Relaxed structures from a DFT study of the etch step *MoO + *O → MoO2(g) (the Mo is an adatom, and takes O from the terrace) on Mo(110) with 3.6 O per nm² on its terrace

They can include metastable forms and reference structures, such as a clean host or a free molecule. Learned potentials proposed many of the starting structures, and made any amorphous part.

A slab (Mo65O5), relaxed in r2SCAN+rVV10 with the first 32 atoms held:
70
Lattice="10.8912 0 0 -3.6304 10.2683 0 0 0 20" pbc="T T F"
Mo 0.908 1.284 6
Mo 3.63 1.284 6
Mo 6.353 1.284 6
Mo 9.076 1.284 6
Mo 0 3.851 6
Mo 2.723 3.851 6
Mo 5.446 3.851 6
Mo 8.168 3.851 6
Mo -0.908 6.418 6
Mo 1.815 6.418 6
Mo 4.538 6.418 6
Mo 7.261 6.418 6
Mo -1.815 8.985 6
Mo 0.908 8.985 6
Mo 3.63 8.985 6
Mo 6.353 8.985 6
Mo 0 0 8.223
Mo 2.723 0 8.223
Mo 5.446 0 8.223
Mo 8.168 0 8.223
Mo -0.908 2.567 8.223
Mo 1.815 2.567 8.223
Mo 4.538 2.567 8.223
Mo 7.261 2.567 8.223
Mo -1.815 5.134 8.223
Mo 0.908 5.134 8.223
Mo 3.63 5.134 8.223
Mo 6.353 5.134 8.223
Mo -2.723 7.701 8.223
Mo 0 7.701 8.223
Mo 2.723 7.701 8.223
Mo 5.446 7.701 8.223
Mo 0.91 1.286 10.407
Mo 6.334 1.292 10.414
Mo -0.006 3.82 10.447
Mo -0.93 6.437 10.435
Mo 1.821 6.421 10.435
Mo 4.53 6.401 10.415
Mo -1.821 9.007 10.445
Mo 3.639 9.02 10.425
Mo 3.639 1.292 10.482
Mo 9.069 1.29 10.474
Mo 2.71 3.843 10.48
Mo 5.437 3.851 10.486
Mo 8.151 3.856 10.49
Mo 7.253 6.425 10.492
Mo 0.917 8.997 10.468
Mo 6.361 8.983 10.469
Mo 2.584 0.038 12.553
Mo 8.073 0.054 12.576
Mo 4.618 2.497 12.63
Mo -0.823 2.559 12.588
Mo 0.854 5.214 12.594
Mo 6.249 5.283 12.646
Mo 2.788 7.664 12.566
Mo 10.872 0.027 12.658
Mo 7.268 2.529 12.679
Mo 1.829 2.595 12.693
Mo -1.798 5.106 12.705
Mo -2.625 7.657 12.705
Mo -0.103 7.741 12.671
Mo 5.342 7.729 12.659
Mo 1.79 10.224 12.686
Mo 3.637 5.14 12.762
O 8.669 3.439 13.803
O 7.691 6.098 13.849
O 5.864 9.319 13.782
O 3.264 3.437 13.853
O 1.402 8.475 13.95
Mo 1.729 6.475 14.441

A slab (Mo65O5), relaxed in r2SCAN+rVV10 with the first 32 atoms held:
70
Lattice="10.8912 0 0 -3.6304 10.2683 0 0 0 20" pbc="T T F"
Mo 0.908 1.284 6
Mo 3.63 1.284 6
Mo 6.353 1.284 6
Mo 9.076 1.284 6
Mo 0 3.851 6
Mo 2.723 3.851 6
Mo 5.446 3.851 6
Mo 8.168 3.851 6
Mo -0.908 6.418 6
Mo 1.815 6.418 6
Mo 4.538 6.418 6
Mo 7.261 6.418 6
Mo -1.815 8.985 6
Mo 0.908 8.985 6
Mo 3.63 8.985 6
Mo 6.353 8.985 6
Mo 0 0 8.223
Mo 2.723 0 8.223
Mo 5.446 0 8.223
Mo 8.168 0 8.223
Mo -0.908 2.567 8.223
Mo 1.815 2.567 8.223
Mo 4.538 2.567 8.223
Mo 7.261 2.567 8.223
Mo -1.815 5.134 8.223
Mo 0.908 5.134 8.223
Mo 3.63 5.134 8.223
Mo 6.353 5.134 8.223
Mo -2.723 7.701 8.223
Mo 0 7.701 8.223
Mo 2.723 7.701 8.223
Mo 5.446 7.701 8.223
Mo 0.906 1.284 10.412
Mo 6.331 1.291 10.409
Mo -0.014 3.822 10.446
Mo -0.914 6.438 10.426
Mo 1.83 6.424 10.434
Mo 4.55 6.403 10.426
Mo 3.637 9.021 10.425
Mo 3.626 1.276 10.483
Mo 9.073 1.286 10.472
Mo 2.714 3.843 10.48
Mo 5.436 3.829 10.466
Mo 8.147 3.853 10.473
Mo 7.25 6.409 10.487
Mo -1.816 8.987 10.463
Mo 0.92 8.995 10.471
Mo 6.36 8.978 10.485
Mo 2.588 0.032 12.558
Mo 8.077 0.039 12.567
Mo -0.812 2.546 12.595
Mo 4.631 2.503 12.626
Mo 0.856 5.21 12.584
Mo 2.794 7.674 12.56
Mo 10.859 0.056 12.681
Mo 1.839 2.581 12.698
Mo 7.258 2.565 12.66
Mo -1.745 5.121 12.681
Mo 3.647 5.131 12.747
Mo 6.277 5.228 12.668
Mo -2.623 7.613 12.656
Mo -0.072 7.72 12.697
Mo 5.399 7.74 12.691
Mo 1.803 10.216 12.688
O 3.264 3.432 13.849
O 8.646 3.526 13.793
O 6.82 6.768 13.843
O 5.821 9.414 13.795
O 1.433 8.466 13.972
Mo 1.803 6.445 14.43

A slab (Mo65O5), relaxed in r2SCAN+rVV10 with the first 32 atoms held:
70
Lattice="10.8912 0 0 -3.6304 10.2683 0 0 0 20" pbc="T T F"
Mo 0.908 1.284 6
Mo 3.63 1.284 6
Mo 6.353 1.284 6
Mo 9.076 1.284 6
Mo 0 3.851 6
Mo 2.723 3.851 6
Mo 5.446 3.851 6
Mo 8.168 3.851 6
Mo -0.908 6.418 6
Mo 1.815 6.418 6
Mo 4.538 6.418 6
Mo 7.261 6.418 6
Mo -1.815 8.985 6
Mo 0.908 8.985 6
Mo 3.63 8.985 6
Mo 6.353 8.985 6
Mo 0 0 8.223
Mo 2.723 0 8.223
Mo 5.446 0 8.223
Mo 8.168 0 8.223
Mo -0.908 2.567 8.223
Mo 1.815 2.567 8.223
Mo 4.538 2.567 8.223
Mo 7.261 2.567 8.223
Mo -1.815 5.134 8.223
Mo 0.908 5.134 8.223
Mo 3.63 5.134 8.223
Mo 6.353 5.134 8.223
Mo -2.723 7.701 8.223
Mo 0 7.701 8.223
Mo 2.723 7.701 8.223
Mo 5.446 7.701 8.223
Mo 3.626 1.27 10.392
Mo 6.366 1.282 10.448
Mo 9.064 1.305 10.43
Mo 2.708 3.829 10.448
Mo 1.784 6.43 10.418
Mo 7.248 6.429 10.423
Mo 4.552 6.458 10.421
Mo 0.904 1.284 10.472
Mo -0.009 3.853 10.502
Mo 5.443 3.867 10.469
Mo 8.152 3.853 10.506
Mo -0.929 6.427 10.474
Mo -1.822 8.986 10.46
Mo 0.896 8.976 10.465
Mo 3.626 8.993 10.451
Mo 6.355 8.997 10.483
Mo 5.374 0.037 12.553
Mo 10.819 0.095 12.556
Mo 4.599 2.48 12.624
Mo 3.497 5.23 12.558
Mo 8.888 5.189 12.64
Mo 0.019 7.647 12.626
Mo 5.459 7.678 12.594
Mo 2.753 0.013 12.664
Mo 8.194 0.054 12.675
Mo 1.934 2.548 12.676
Mo 7.321 2.529 12.743
Mo -0.837 2.559 12.727
Mo 0.859 5.176 12.687
Mo 6.207 5.177 12.705
Mo 2.656 7.747 12.677
Mo 8.119 7.657 12.689
O -1.456 8.708 13.784
O 4.028 8.728 13.783
O 0.56 3.56 13.861
O 8.683 3.585 13.851
O 5.781 3.594 14
Mo 3.731 3.875 14.434

A slab (Mo65O5), relaxed in r2SCAN+rVV10 with the first 32 atoms held:
70
Lattice="10.8912 0 0 -3.6304 10.2683 0 0 0 22.5" pbc="T T F"
Mo 0.908 1.284 6
Mo 3.63 1.284 6
Mo 6.353 1.284 6
Mo 9.076 1.284 6
Mo 0 3.851 6
Mo 2.723 3.851 6
Mo 5.446 3.851 6
Mo 8.168 3.851 6
Mo -0.908 6.418 6
Mo 1.815 6.418 6
Mo 4.538 6.418 6
Mo 7.261 6.418 6
Mo -1.815 8.985 6
Mo 0.908 8.985 6
Mo 3.63 8.985 6
Mo 6.353 8.985 6
Mo 0 0 8.223
Mo 2.723 0 8.223
Mo 5.446 0 8.223
Mo 8.168 0 8.223
Mo -0.908 2.567 8.223
Mo 1.815 2.567 8.223
Mo 4.538 2.567 8.223
Mo 7.261 2.567 8.223
Mo -1.815 5.134 8.223
Mo 0.908 5.134 8.223
Mo 3.63 5.134 8.223
Mo 6.353 5.134 8.223
Mo -2.723 7.701 8.223
Mo 0 7.701 8.223
Mo 2.723 7.701 8.223
Mo 5.446 7.701 8.223
Mo 0.91 1.286 10.407
Mo 6.335 1.292 10.414
Mo -0.006 3.821 10.447
Mo -0.931 6.438 10.434
Mo 1.821 6.421 10.435
Mo 4.529 6.401 10.415
Mo -1.821 9.007 10.445
Mo 3.639 9.019 10.425
Mo 3.639 1.292 10.481
Mo 9.07 1.29 10.473
Mo 2.711 3.843 10.48
Mo 5.437 3.851 10.486
Mo 8.151 3.857 10.49
Mo 7.253 6.426 10.491
Mo 0.917 8.997 10.468
Mo 6.361 8.983 10.469
Mo 2.582 0.038 12.553
Mo 8.072 0.055 12.577
Mo 4.619 2.498 12.629
Mo -0.822 2.559 12.588
Mo 0.855 5.215 12.594
Mo 6.249 5.284 12.645
Mo 2.787 7.664 12.567
Mo 10.871 0.027 12.659
Mo 7.268 2.53 12.678
Mo 1.829 2.594 12.694
Mo -1.797 5.105 12.705
Mo -2.625 7.657 12.705
Mo -0.103 7.741 12.671
Mo 5.341 7.73 12.658
Mo 1.791 10.223 12.686
Mo 3.636 5.14 12.762
O 8.669 3.438 13.803
O 7.691 6.098 13.849
O 5.863 9.319 13.782
O 3.266 3.437 13.852
O 1.401 8.477 13.95
Mo 1.727 6.477 14.441

A slab (Mo64O3), relaxed in r2SCAN+rVV10 with the first 32 atoms held:
67
Lattice="10.8912 0 0 -3.6304 10.2683 0 0 0 22.5" pbc="T T F"
Mo 0.908 1.284 6
Mo 3.63 1.284 6
Mo 6.353 1.284 6
Mo 9.076 1.284 6
Mo 0 3.851 6
Mo 2.723 3.851 6
Mo 5.446 3.851 6
Mo 8.168 3.851 6
Mo -0.908 6.418 6
Mo 1.815 6.418 6
Mo 4.538 6.418 6
Mo 7.261 6.418 6
Mo -1.815 8.985 6
Mo 0.908 8.985 6
Mo 3.63 8.985 6
Mo 6.353 8.985 6
Mo 0 0 8.223
Mo 2.723 0 8.223
Mo 5.446 0 8.223
Mo 8.168 0 8.223
Mo -0.908 2.567 8.223
Mo 1.815 2.567 8.223
Mo 4.538 2.567 8.223
Mo 7.261 2.567 8.223
Mo -1.815 5.134 8.223
Mo 0.908 5.134 8.223
Mo 3.63 5.134 8.223
Mo 6.353 5.134 8.223
Mo -2.723 7.701 8.223
Mo 0 7.701 8.223
Mo 2.723 7.701 8.223
Mo 5.446 7.701 8.223
Mo 0.928 1.276 10.423
Mo 6.334 1.289 10.424
Mo -0.915 6.434 10.445
Mo 4.531 6.406 10.434
Mo -1.816 9.004 10.442
Mo 3.635 1.289 10.462
Mo 9.073 1.286 10.47
Mo 0.007 3.845 10.457
Mo 2.721 3.849 10.456
Mo 5.444 3.852 10.465
Mo 8.163 3.855 10.486
Mo 1.812 6.414 10.455
Mo 7.263 6.425 10.484
Mo 0.903 8.988 10.454
Mo 3.632 8.984 10.461
Mo 6.365 8.985 10.469
Mo 5.443 0.02 12.583
Mo 8.069 0.069 12.604
Mo -0.821 2.529 12.594
Mo 1.811 2.553 12.586
Mo 4.565 2.578 12.586
Mo 0.919 5.127 12.573
Mo 3.644 5.148 12.599
Mo 6.247 5.269 12.649
Mo -0.02 7.696 12.571
Mo 2.703 7.702 12.571
Mo 7.257 10.226 12.644
Mo -0.951 10.258 12.585
Mo 7.278 2.564 12.672
Mo -1.758 5.083 12.695
Mo -2.649 7.617 12.671
Mo 5.354 7.749 12.662
O 8.709 3.412 13.807
O 7.731 6.045 13.827
O 5.811 9.357 13.794

A slab (Mo64O3), relaxed in r2SCAN+rVV10 with the first 32 atoms held:
67
Lattice="10.8912 0 0 -3.6304 10.2683 0 0 0 22.5" pbc="T T F"
Mo 0.908 1.284 6
Mo 3.63 1.284 6
Mo 6.353 1.284 6
Mo 9.076 1.284 6
Mo 0 3.851 6
Mo 2.723 3.851 6
Mo 5.446 3.851 6
Mo 8.168 3.851 6
Mo -0.908 6.418 6
Mo 1.815 6.418 6
Mo 4.538 6.418 6
Mo 7.261 6.418 6
Mo -1.815 8.985 6
Mo 0.908 8.985 6
Mo 3.63 8.985 6
Mo 6.353 8.985 6
Mo 0 0 8.223
Mo 2.723 0 8.223
Mo 5.446 0 8.223
Mo 8.168 0 8.223
Mo -0.908 2.567 8.223
Mo 1.815 2.567 8.223
Mo 4.538 2.567 8.223
Mo 7.261 2.567 8.223
Mo -1.815 5.134 8.223
Mo 0.908 5.134 8.223
Mo 3.63 5.134 8.223
Mo 6.353 5.134 8.223
Mo -2.723 7.701 8.223
Mo 0 7.701 8.223
Mo 2.723 7.701 8.223
Mo 5.446 7.701 8.223
Mo 0.921 1.274 10.422
Mo 6.366 1.282 10.417
Mo -0.903 6.406 10.417
Mo 4.557 6.404 10.407
Mo 3.631 1.277 10.478
Mo 9.087 1.278 10.468
Mo 0.009 3.842 10.468
Mo 2.721 3.848 10.464
Mo 8.171 3.849 10.453
Mo 5.445 3.855 10.473
Mo 1.812 6.413 10.475
Mo 7.256 6.416 10.473
Mo -1.809 8.987 10.478
Mo 0.908 8.985 10.463
Mo 3.634 8.989 10.475
Mo 6.355 8.987 10.464
Mo 2.849 7.612 12.533
Mo 8.102 0.032 12.619
Mo 2.65 0.052 12.625
Mo 4.667 2.488 12.557
Mo 7.287 2.538 12.596
Mo -0.899 2.561 12.565
Mo -1.779 5.119 12.596
Mo 0.855 5.186 12.619
Mo 6.327 5.153 12.588
Mo -2.606 7.606 12.557
Mo 0.02 0.01 12.665
Mo 5.438 0.008 12.691
Mo 1.812 2.545 12.665
Mo 3.642 5.143 12.679
Mo -0.009 7.706 12.691
Mo 5.441 7.688 12.679
O 2.27 4.175 13.788
O 0.478 9.288 13.821
O 5.897 9.304 13.788

A slab (Mo64O3), relaxed in r2SCAN+rVV10 with the first 32 atoms held:
67
Lattice="10.8912 0 0 -3.6304 10.2683 0 0 0 22.5" pbc="T T F"
Mo 0.908 1.284 6
Mo 3.63 1.284 6
Mo 6.353 1.284 6
Mo 9.076 1.284 6
Mo 0 3.851 6
Mo 2.723 3.851 6
Mo 5.446 3.851 6
Mo 8.168 3.851 6
Mo -0.908 6.418 6
Mo 1.815 6.418 6
Mo 4.538 6.418 6
Mo 7.261 6.418 6
Mo -1.815 8.985 6
Mo 0.908 8.985 6
Mo 3.63 8.985 6
Mo 6.353 8.985 6
Mo 0 0 8.223
Mo 2.723 0 8.223
Mo 5.446 0 8.223
Mo 8.168 0 8.223
Mo -0.908 2.567 8.223
Mo 1.815 2.567 8.223
Mo 4.538 2.567 8.223
Mo 7.261 2.567 8.223
Mo -1.815 5.134 8.223
Mo 0.908 5.134 8.223
Mo 3.63 5.134 8.223
Mo 6.353 5.134 8.223
Mo -2.723 7.701 8.223
Mo 0 7.701 8.223
Mo 2.723 7.701 8.223
Mo 5.446 7.701 8.223
Mo 5.462 3.839 10.423
Mo -0.004 3.863 10.418
Mo -1.797 8.972 10.411
Mo 3.618 8.984 10.419
Mo 0.911 1.28 10.471
Mo 3.629 1.283 10.464
Mo 6.36 1.28 10.48
Mo 9.08 1.28 10.463
Mo 2.728 3.848 10.465
Mo 8.175 3.845 10.479
Mo -0.913 6.426 10.473
Mo 1.813 6.42 10.452
Mo 4.542 6.413 10.466
Mo 7.261 6.418 10.463
Mo 0.898 8.987 10.473
Mo 6.357 8.982 10.472
Mo 1.768 2.628 12.598
Mo 7.146 2.648 12.602
Mo -1.709 5.026 12.587
Mo 0.914 5.12 12.595
Mo 3.617 5.144 12.554
Mo -0.039 7.728 12.59
Mo 2.738 7.701 12.595
Mo 5.373 7.726 12.599
Mo -3.546 10.208 12.581
Mo 1.952 10.204 12.587
Mo -0.888 2.551 12.677
Mo 4.555 2.58 12.666
Mo 6.346 5.114 12.665
Mo -2.72 7.715 12.663
Mo -0.919 10.261 12.664
Mo 4.56 10.254 12.678
O 9.579 0.929 13.8
O 3.15 1.628 13.78
O 6.778 6.756 13.78

A slab (Mo65O5), relaxed in r2SCAN+rVV10 with the first 32 atoms held:
70
Lattice="10.8912 0 0 -3.6304 10.2683 0 0 0 22.5" pbc="T T F"
Mo 0.908 1.284 6
Mo 3.63 1.284 6
Mo 6.353 1.284 6
Mo 9.076 1.284 6
Mo 0 3.851 6
Mo 2.723 3.851 6
Mo 5.446 3.851 6
Mo 8.168 3.851 6
Mo -0.908 6.418 6
Mo 1.815 6.418 6
Mo 4.538 6.418 6
Mo 7.261 6.418 6
Mo -1.815 8.985 6
Mo 0.908 8.985 6
Mo 3.63 8.985 6
Mo 6.353 8.985 6
Mo 0 0 8.223
Mo 2.723 0 8.223
Mo 5.446 0 8.223
Mo 8.168 0 8.223
Mo -0.908 2.567 8.223
Mo 1.815 2.567 8.223
Mo 4.538 2.567 8.223
Mo 7.261 2.567 8.223
Mo -1.815 5.134 8.223
Mo 0.908 5.134 8.223
Mo 3.63 5.134 8.223
Mo 6.353 5.134 8.223
Mo -2.723 7.701 8.223
Mo 0 7.701 8.223
Mo 2.723 7.701 8.223
Mo 5.446 7.701 8.223
Mo 0.918 1.267 10.417
Mo 6.343 1.286 10.423
Mo -0.013 3.82 10.43
Mo -0.904 6.417 10.41
Mo 1.817 6.417 10.436
Mo 4.548 6.406 10.416
Mo 3.655 9.015 10.43
Mo 3.634 1.289 10.493
Mo 9.066 1.278 10.479
Mo 2.72 3.844 10.492
Mo 5.446 3.867 10.46
Mo 8.154 3.851 10.462
Mo 7.261 6.423 10.475
Mo -1.813 8.993 10.471
Mo 0.921 8.991 10.491
Mo 6.357 8.978 10.464
Mo -0.791 2.51 12.534
Mo 8.115 0.039 12.599
Mo 2.637 0.107 12.646
Mo 0.8 5.137 12.591
Mo 6.259 5.152 12.627
Mo -2.571 7.677 12.573
Mo 2.829 7.671 12.567
Mo 0.014 0.036 12.694
Mo 4.616 2.452 12.663
Mo 7.213 2.545 12.669
Mo 1.725 2.652 12.743
Mo 3.654 5.092 12.697
Mo 9.03 5.191 12.669
Mo 0.007 7.711 12.697
Mo 5.449 7.683 12.665
Mo 1.887 10.175 12.736
O 4.084 0.913 13.845
O 7.758 4.114 13.789
O 5.936 9.282 13.79
O 2.147 4.257 14.02
O 1.505 8.473 14.004
Mo 1.833 6.374 14.351

A slab (Mo65O5), relaxed in r2SCAN+rVV10 with the first 32 atoms held:
70
Lattice="10.8912 0 0 -3.6304 10.2683 0 0 0 22.5" pbc="T T F"
Mo 0.908 1.284 6
Mo 3.63 1.284 6
Mo 6.353 1.284 6
Mo 9.076 1.284 6
Mo 0 3.851 6
Mo 2.723 3.851 6
Mo 5.446 3.851 6
Mo 8.168 3.851 6
Mo -0.908 6.418 6
Mo 1.815 6.418 6
Mo 4.538 6.418 6
Mo 7.261 6.418 6
Mo -1.815 8.985 6
Mo 0.908 8.985 6
Mo 3.63 8.985 6
Mo 6.353 8.985 6
Mo 0 0 8.223
Mo 2.723 0 8.223
Mo 5.446 0 8.223
Mo 8.168 0 8.223
Mo -0.908 2.567 8.223
Mo 1.815 2.567 8.223
Mo 4.538 2.567 8.223
Mo 7.261 2.567 8.223
Mo -1.815 5.134 8.223
Mo 0.908 5.134 8.223
Mo 3.63 5.134 8.223
Mo 6.353 5.134 8.223
Mo -2.723 7.701 8.223
Mo 0 7.701 8.223
Mo 2.723 7.701 8.223
Mo 5.446 7.701 8.223
Mo 2.694 3.819 10.432
Mo 5.462 3.845 10.413
Mo -0.001 3.855 10.41
Mo 4.545 6.415 10.445
Mo -1.807 8.964 10.418
Mo 3.625 8.981 10.424
Mo 6.374 9.01 10.43
Mo 0.909 1.291 10.475
Mo 3.649 1.272 10.472
Mo 6.363 1.303 10.45
Mo 9.065 1.296 10.457
Mo 8.169 3.861 10.481
Mo -0.905 6.421 10.478
Mo 1.818 6.408 10.505
Mo 7.259 6.429 10.478
Mo 0.913 8.983 10.48
Mo -3.527 10.2 12.523
Mo 1.741 2.616 12.594
Mo 7.181 2.618 12.624
Mo 3.669 5.002 12.56
Mo -1.675 5.094 12.558
Mo -0.115 7.791 12.635
Mo 5.458 7.836 12.584
Mo 1.891 10.16 12.641
Mo 2.603 0.005 12.704
Mo 8.098 0.009 12.662
Mo 4.551 2.529 12.656
Mo -0.911 2.611 12.685
Mo 0.982 5.118 12.729
Mo 6.362 5.131 12.7
Mo 8.149 7.661 12.732
Mo 2.81 7.623 12.793
O 3.165 1.569 13.798
O 8.669 1.575 13.787
O 1.373 8.612 13.822
O 2.435 5.923 14.018
O 6.661 6.813 14.004
Mo 4.568 6.387 14.332

A slab (Mo65O5), relaxed in r2SCAN+rVV10 with the first 32 atoms held:
70
Lattice="10.8912 0 0 -3.6304 10.2683 0 0 0 22.5" pbc="T T F"
Mo 0.908 1.284 6
Mo 3.63 1.284 6
Mo 6.353 1.284 6
Mo 9.076 1.284 6
Mo 0 3.851 6
Mo 2.723 3.851 6
Mo 5.446 3.851 6
Mo 8.168 3.851 6
Mo -0.908 6.418 6
Mo 1.815 6.418 6
Mo 4.538 6.418 6
Mo 7.261 6.418 6
Mo -1.815 8.985 6
Mo 0.908 8.985 6
Mo 3.63 8.985 6
Mo 6.353 8.985 6
Mo 0 0 8.223
Mo 2.723 0 8.223
Mo 5.446 0 8.223
Mo 8.168 0 8.223
Mo -0.908 2.567 8.223
Mo 1.815 2.567 8.223
Mo 4.538 2.567 8.223
Mo 7.261 2.567 8.223
Mo -1.815 5.134 8.223
Mo 0.908 5.134 8.223
Mo 3.63 5.134 8.223
Mo 6.353 5.134 8.223
Mo -2.723 7.701 8.223
Mo 0 7.701 8.223
Mo 2.723 7.701 8.223
Mo 5.446 7.701 8.223
Mo 0.915 1.266 10.447
Mo 3.633 1.27 10.407
Mo 9.079 1.301 10.443
Mo 2.714 3.823 10.447
Mo 1.774 6.425 10.435
Mo 7.274 6.401 10.441
Mo 4.549 6.459 10.428
Mo 6.372 1.282 10.456
Mo -0.001 3.846 10.485
Mo 5.447 3.863 10.48
Mo 8.153 3.857 10.501
Mo -0.94 6.431 10.454
Mo -1.822 8.984 10.458
Mo 0.899 8.982 10.464
Mo 3.635 8.998 10.457
Mo 6.36 8.99 10.473
Mo 2.741 0.035 12.634
Mo 5.37 0.009 12.582
Mo -0.016 0.054 12.588
Mo 4.628 2.444 12.638
Mo -0.847 2.521 12.597
Mo 0.834 5.218 12.644
Mo 3.533 5.24 12.577
Mo 0.049 7.632 12.611
Mo 5.481 7.659 12.586
Mo 8.201 0.003 12.66
Mo 7.331 2.497 12.742
Mo 1.905 2.633 12.665
Mo 6.187 5.147 12.687
Mo 9.048 5.132 12.681
Mo 8.109 7.656 12.662
Mo 2.679 7.773 12.664
O 8.763 3.5 13.83
O 4.085 8.66 13.799
O -2.221 9.275 13.755
O 5.992 3.481 14.055
O 2.046 4.327 14.055
Mo 4.016 3.918 14.445
